Relaxed crystal structures

ErRhZn (Pnma), relaxed in r2SCAN:
{"group": "Pnma", "cell": {"a": 6.878, "b": 3.938, "c": 8.033}, "sites": [["Er", "4c", 0.0415, 0.25, 0.6838], ["Zn", "4c", 0.1339, 0.25, 0.0636], ["Rh", "4c", 0.2531, 0.25, 0.3757]]}

LiErRh2 (Fm-3m), relaxed in r2SCAN:
{"group": "Fm-3m", "cell": {"a": 6.324}, "sites": [["Er", "4a", 0, 0, 0], ["Li", "4b", 0.5, 0.5, 0.5], ["Rh", "8c", 0.25, 0.25, 0.25]]}

LiRh (Pm-3m), relaxed in r2SCAN:
{"group": "Pm-3m", "cell": {"a": 2.888}, "sites": [["Li", "1a", 0, 0, 0], ["Rh", "1b", 0.5, 0.5, 0.5]]}

ErRh2Zn (Fm-3m), relaxed in r2SCAN:
{"group": "Fm-3m", "cell": {"a": 6.358}, "sites": [["Er", "4a", 0, 0, 0], ["Zn", "4b", 0.5, 0.5, 0.5], ["Rh", "8c", 0.25, 0.25, 0.25]]}

Ca2ErRh2 (Immm), relaxed in r2SCAN:
{"group": "Immm", "cell": {"a": 9.317, "b": 6.063, "c": 4.173}, "sites": [["Er", "2a", 0, 0, 0], ["Ca", "4f", 0.1952, 0.5, 0], ["Rh", "4h", 0, 0.278, 0.5]]}

Sr2ErRh2 (Immm), relaxed in r2SCAN:
{"group": "Immm", "cell": {"a": 10.089, "b": 6.228, "c": 4.212}, "sites": [["Er", "2a", 0, 0, 0], ["Sr", "4f", 0.1928, 0.5, 0], ["Rh", "4h", 0, 0.2753, 0.5]]}

Er2Rh5Zn3 (R-3m), relaxed in r2SCAN:
{"group": "R-3m", "cell": {"a": 4.439, "c": 27.185}, "sites": [["Er", "6c", 0, 0, 0.4013], ["Zn", "3a", 0, 0, 0], ["Zn", "6c", 0, 0, 0.1998], ["Rh", "3b", 0, 0, 0.5], ["Rh", "6c", 0, 0, 0.3002], ["Rh", "6c", 0, 0, 0.1058]]}

Er3Rh5Zn2 (R-3m), relaxed in r2SCAN:
{"group": "R-3m", "cell": {"a": 4.523, "c": 28.286}, "sites": [["Er", "6c", 0, 0, 0.4077], ["Er", "3a", 0, 0, 0], ["Zn", "6c", 0, 0, 0.1991], ["Rh", "3b", 0, 0, 0.5], ["Rh", "6c", 0, 0, 0.2975], ["Rh", "6c", 0, 0, 0.1084]]}

Li2Er3Rh5 (R-3m), relaxed in r2SCAN:
{"group": "R-3m", "cell": {"a": 4.549, "c": 27.998}, "sites": [["Er", "6c", 0, 0, 0.4079], ["Er", "3a", 0, 0, 0], ["Li", "6c", 0, 0, 0.1959], ["Rh", "3b", 0, 0, 0.5], ["Rh", "6c", 0, 0, 0.2987], ["Rh", "6c", 0, 0, 0.1043]]}

Er3Rh5Al2 (R-3m), relaxed in r2SCAN:
{"group": "R-3m", "cell": {"a": 4.531, "c": 28.344}, "sites": [["Er", "6c", 0, 0, 0.4062], ["Er", "3a", 0, 0, 0], ["Al", "6c", 0, 0, 0.1985], ["Rh", "3b", 0, 0, 0.5], ["Rh", "6c", 0, 0, 0.2958], ["Rh", "6c", 0, 0, 0.1104]]}

Er2Rh3Zn (P-3m1), relaxed in r2SCAN:
{"group": "P-3m1", "cell": {"a": 4.559, "c": 11.409}, "sites": [["Rh", "1a", 0, 0, 0], ["Zn", "2d", "1/3", "2/3", 0.0802], ["Rh", "2d", "1/3", "2/3", 0.8551], ["Er", "2c", 0, 0, 0.2276], ["Rh", "2d", "1/3", "2/3", 0.3225], ["Er", "2d", "1/3", "2/3", 0.5912], ["Rh", "1b", 0, 0, 0.5]]}

ErRhSi (Pnma), relaxed in r2SCAN:
{"group": "Pnma", "cell": {"a": 6.817, "b": 4.2, "c": 7.331}, "sites": [["Er", "4c", -0.0002, 0.25, 0.6911], ["Rh", "4c", 0.1531, 0.25, 0.0681], ["Si", "4c", 0.2947, 0.25, 0.3952]]}

Er2Rh3Zn (P-3m1), relaxed in PBEsol:
{"group": "P-3m1", "cell": {"a": 4.527, "c": 11.303}, "sites": [["Rh", "1a", 0, 0, 0], ["Zn", "2d", "1/3", "2/3", 0.0809], ["Rh", "2d", "1/3", "2/3", 0.8548], ["Er", "2c", 0, 0, 0.2285], ["Rh", "2d", "1/3", "2/3", 0.3234], ["Er", "2d", "1/3", "2/3", 0.5911], ["Rh", "1b", 0, 0, 0.5]]}
